Relaxed structures: P-6m2 WC(10-10) on C2/m TaSb2(20-1)

13 cells of WC(10-10) on 4 of TaSb2(20-1), with [1-21-1] along [1-32]; the film is strained by +2.0% and −2.7% in the plane and +0.2% along its normal. The learned potential PET-MAD placed the film on the substrate, for up to three pairs of terminations. DFT then relaxed up to 6 Å on each side of the interface, with the rest of the substrate held and the rest of the film rigid, and the same atoms of each slab alone.

The interface (65 C, 48 Sb, 24 Ta and 65 W atoms), relaxed in r2SCAN+rVV10:
202
Lattice="-5.5078 7.2341 0 -9.1796 -7.2341 0 0 0 40.32" pbc="T T F"
Sb -12.857 -0.728 7.276
Sb -9.185 -0.728 7.276
Sb -5.513 -0.728 7.276
Sb -1.842 -0.728 7.276
Sb -9.184 -4.779 7.525
Sb -11.02 2.455 7.525
Sb -7.348 2.455 7.525
Sb -3.676 2.455 7.525
Ta -11.022 -2.673 8.391
Ta -7.35 -2.673 8.391
Ta -3.678 -2.673 8.391
Ta -5.514 4.561 8.391
Ta -9.183 -7.077 9.454
Ta -11.019 0.157 9.454
Ta -7.347 0.157 9.454
Ta -3.675 0.157 9.454
Sb -7.349 -4.996 10
Sb -9.185 2.238 10
Sb -5.513 2.238 10
Sb -1.841 2.238 10
Sb -12.854 -1.884 10.425
Sb -9.182 -1.884 10.425
Sb -5.51 -1.884 10.425
Sb -7.346 5.35 10.425
Sb -11.016 -0.027 12.367
Sb -7.344 -0.027 12.367
Sb -3.672 -0.027 12.367
Sb -5.508 7.207 12.367
Sb -11.016 -4.155 12.689
Sb -7.344 -4.155 12.689
Sb -9.18 3.079 12.689
Sb -5.508 3.079 12.689
Ta -12.851 -2.077 13.327
Ta -9.18 -2.077 13.327
Ta -5.508 -2.077 13.327
Ta -7.344 5.157 13.327
Ta -12.851 0.802 14.474
Ta -9.18 0.802 14.474
Ta -5.508 0.802 14.474
Ta -1.836 0.802 14.474
Sb -9.18 -4.354 15.111
Sb -11.016 2.88 15.111
Sb -7.344 2.88 15.111
Sb -3.672 2.88 15.111
Sb -11.016 -1.248 15.433
Sb -7.344 -1.248 15.433
Sb -3.672 -1.248 15.433
Sb -5.508 5.986 15.433
Sb -9.156 0.627 17.456
Sb -5.554 0.577 17.508
Sb -1.86 0.605 17.472
Sb -12.851 0.658 17.458
Sb -9.208 -3.605 17.805
Sb -5.495 -3.585 17.786
Sb -7.28 3.658 17.809
Sb -3.612 3.678 17.796
Ta -7.372 -1.505 18.339
Ta -11.001 -1.447 18.324
Ta -5.464 5.789 18.334
Ta -3.696 -1.458 18.373
Ta -9.253 -5.838 19.826
Ta -10.956 1.485 19.779
Ta -7.21 1.561 19.952
Sb -9.128 3.59 20.239
Sb -7.377 -3.748 20.256
Sb -1.861 -0.743 20.299
Sb -12.801 -0.626 20.257
Sb -9.095 -0.568 20.315
Sb -5.369 3.69 20.281
Sb -10.963 -3.523 20.356
Sb -5.577 -0.773 20.377
Ta -3.618 1.49 20.443
C -10.905 1.425 22.141
C -9.43 -6.335 22.158
C -6.877 1.961 22.178
C -6.045 -1.858 22.342
C -1.973 -1.37 22.336
C -4.337 0.362 22.267
C -2.788 2.466 22.306
C -7.769 -4.082 22.375
C -10.252 -2.51 22.364
C -12.613 -0.85 22.358
C -8.519 -0.289 22.378
C -9.195 3.704 22.369
C -5.142 4.217 22.358
W -9.832 -4.451 23.039
W -5.731 -3.865 23.025
W -12.939 1.15 23.008
W -8.859 1.704 23.015
W -12.247 -2.78 23.081
W -8.152 -2.195 23.099
W -4.043 -1.612 23.089
W -10.566 -0.53 23.057
W -6.475 0.062 23.057
W -2.358 0.597 23.066
W -4.761 2.243 23.07
W -7.145 3.909 23.059
W -5.473 6.17 23.072
C -6.589 -4.976 24.693
C -8.997 -3.313 24.732
C -4.904 -2.751 24.725
C -11.406 -1.643 24.73
C -7.302 -1.077 24.734
C -3.204 -0.52 24.74
C -13.79 0.041 24.709
C -9.709 0.59 24.706
C -5.615 1.143 24.732
C -1.502 1.703 24.719
C -8.016 2.806 24.712
C -3.915 3.362 24.746
C -6.315 5.037 24.732
W -8.641 -5.258 25.559
W -11.046 -3.588 25.569
W -6.948 -3.032 25.563
W -9.353 -1.358 25.565
W -5.255 -0.803 25.57
W -1.153 -0.251 25.574
W -11.752 0.312 25.556
W -7.66 0.87 25.563
W -3.56 1.422 25.575
W -10.058 2.534 25.557
W -5.968 3.094 25.577
W -8.364 4.759 25.568
W -4.266 5.319 25.568
C -9.491 -6.37 27.243
C -7.796 -4.144 27.243
C -10.197 -2.475 27.243
C -6.102 -1.918 27.243
C -2.006 -1.362 27.243
C -12.598 -0.805 27.243
C -8.502 -0.249 27.243
C -4.407 0.308 27.243
C -10.903 1.421 27.243
C -6.808 1.977 27.243
C -2.712 2.534 27.243
C -9.209 3.647 27.243
C -5.113 4.203 27.243
W -9.846 -4.42 28.085
W -5.75 -3.863 28.085
W -12.247 -2.75 28.085
W -8.151 -2.194 28.085
W -4.056 -1.637 28.085
W -10.552 -0.524 28.085
W -6.457 0.032 28.085
W -2.361 0.589 28.085
W -12.953 1.145 28.085
W -8.857 1.702 28.085
W -4.762 2.258 28.085
W -7.163 3.928 28.085
W -5.468 6.153 28.085
C -6.6 -4.978 29.761
C -9.001 -3.308 29.761
C -4.906 -2.752 29.761
C -11.402 -1.639 29.761
C -7.306 -1.082 29.761
C -3.211 -0.526 29.761
C -13.803 0.031 29.761
C -9.707 0.587 29.761
C -5.612 1.144 29.761
C -1.516 1.7 29.761
C -8.013 2.813 29.761
C -3.917 3.369 29.761
C -6.318 5.039 29.761
W -8.646 -5.254 30.619
W -11.047 -3.584 30.619
W -6.952 -3.028 30.619
W -9.352 -1.358 30.619
W -5.257 -0.802 30.619
W -1.161 -0.245 30.619
W -11.753 0.311 30.619
W -7.658 0.868 30.619
W -3.562 1.424 30.619
W -10.059 2.537 30.619
W -5.963 3.093 30.619
W -8.364 4.763 30.619
W -4.268 5.319 30.619
C -9.497 -6.367 32.324
C -7.802 -4.141 32.324
C -10.203 -2.472 32.324
C -6.107 -1.916 32.324
C -2.012 -1.359 32.324
C -12.604 -0.803 32.324
C -8.508 -0.246 32.324
C -4.413 0.31 32.324
C -10.909 1.423 32.324
C -6.814 1.98 32.324
C -2.718 2.536 32.324
C -9.214 3.649 32.324
C -5.119 4.206 32.324
W -9.848 -4.418 33.055
W -5.753 -3.862 33.055
W -12.249 -2.749 33.055
W -8.153 -2.192 33.055
W -4.058 -1.636 33.055
W -10.554 -0.523 33.055
W -6.459 0.034 33.055
W -2.363 0.59 33.055
W -12.955 1.147 33.055
W -8.86 1.703 33.055
W -4.764 2.26 33.055
W -7.165 3.929 33.055
W -5.47 6.155 33.055

The strained slab of P-6m2 WC(10-10) alone (65 C and 65 W atoms), relaxed in r2SCAN+rVV10:
130
Lattice="-5.5078 7.2341 0 -9.1796 -7.2341 0 0 0 24" pbc="T T F"
C -9.494 -6.379 6.648
C -7.8 -4.153 6.648
C -10.201 -2.484 6.648
C -6.105 -1.927 6.648
C -2.01 -1.371 6.648
C -12.601 -0.815 6.648
C -8.506 -0.258 6.648
C -4.41 0.299 6.648
C -10.907 1.411 6.648
C -6.811 1.968 6.648
C -2.716 2.524 6.648
C -9.212 3.637 6.648
C -5.116 4.194 6.648
W -9.848 -4.431 7.274
W -5.752 -3.875 7.274
W -12.248 -2.762 7.274
W -8.153 -2.206 7.274
W -4.057 -1.649 7.274
W -10.554 -0.536 7.274
W -6.458 0.02 7.274
W -2.363 0.577 7.274
W -12.954 1.133 7.274
W -8.859 1.69 7.274
W -4.763 2.246 7.274
W -7.164 3.916 7.274
W -5.47 6.142 7.274
C -6.599 -4.988 8.989
C -9 -3.319 8.989
C -4.905 -2.762 8.989
C -11.401 -1.649 8.989
C -7.306 -1.093 8.989
C -3.21 -0.536 8.989
C -13.802 0.02 8.989
C -9.706 0.577 8.989
C -5.611 1.133 8.989
C -1.515 1.69 8.989
C -8.012 2.802 8.989
C -3.916 3.359 8.989
C -6.317 5.028 8.989
W -8.647 -5.267 9.823
W -11.048 -3.597 9.823
W -6.952 -3.041 9.823
W -9.353 -1.371 9.823
W -5.258 -0.815 9.823
W -1.162 -0.258 9.823
W -11.754 0.298 9.823
W -7.658 0.855 9.823
W -3.563 1.411 9.823
W -10.059 2.524 9.823
W -5.964 3.081 9.823
W -8.364 4.75 9.823
W -4.269 5.306 9.823
C -9.494 -6.38 11.503
C -7.799 -4.155 11.503
C -10.2 -2.485 11.503
C -6.104 -1.929 11.503
C -2.009 -1.372 11.503
C -12.601 -0.816 11.503
C -8.505 -0.259 11.503
C -4.41 0.297 11.503
C -10.906 1.41 11.503
C -6.81 1.967 11.503
C -2.715 2.523 11.503
C -9.211 3.636 11.503
C -5.116 4.193 11.503
W -9.848 -4.43 12.345
W -5.753 -3.874 12.345
W -12.249 -2.761 12.345
W -8.154 -2.204 12.345
W -4.058 -1.648 12.345
W -10.555 -0.535 12.345
W -6.459 0.022 12.345
W -2.364 0.578 12.345
W -12.956 1.135 12.345
W -8.86 1.691 12.345
W -4.764 2.248 12.345
W -7.165 3.917 12.345
W -5.471 6.143 12.345
C -6.603 -4.988 14.021
C -9.004 -3.319 14.021
C -4.908 -2.762 14.021
C -11.405 -1.649 14.021
C -7.309 -1.093 14.021
C -3.213 -0.536 14.021
C -13.805 0.02 14.021
C -9.71 0.577 14.021
C -5.614 1.133 14.021
C -1.519 1.69 14.021
C -8.015 2.803 14.021
C -3.92 3.359 14.021
C -6.321 5.028 14.021
W -8.649 -5.264 14.879
W -11.05 -3.595 14.879
W -6.954 -3.038 14.879
W -9.355 -1.369 14.879
W -5.26 -0.812 14.879
W -1.164 -0.256 14.879
W -11.756 0.3 14.879
W -7.66 0.857 14.879
W -3.565 1.413 14.879
W -10.061 2.526 14.879
W -5.966 3.083 14.879
W -8.367 4.752 14.879
W -4.271 5.309 14.879
C -9.499 -6.378 16.584
C -7.805 -4.152 16.584
C -10.206 -2.482 16.584
C -6.11 -1.926 16.584
C -2.015 -1.369 16.584
C -12.607 -0.813 16.584
C -8.511 -0.257 16.584
C -4.415 0.3 16.584
C -10.912 1.413 16.584
C -6.816 1.969 16.584
C -2.721 2.526 16.584
C -9.217 3.639 16.584
C -5.122 4.195 16.584
W -9.851 -4.429 17.315
W -5.755 -3.872 17.315
W -12.252 -2.759 17.315
W -8.156 -2.203 17.315
W -4.06 -1.646 17.315
W -10.557 -0.533 17.315
W -6.461 0.023 17.315
W -2.366 0.58 17.315
W -12.958 1.136 17.315
W -8.862 1.693 17.315
W -4.767 2.249 17.315
W -7.168 3.918 17.315
W -5.473 6.144 17.315
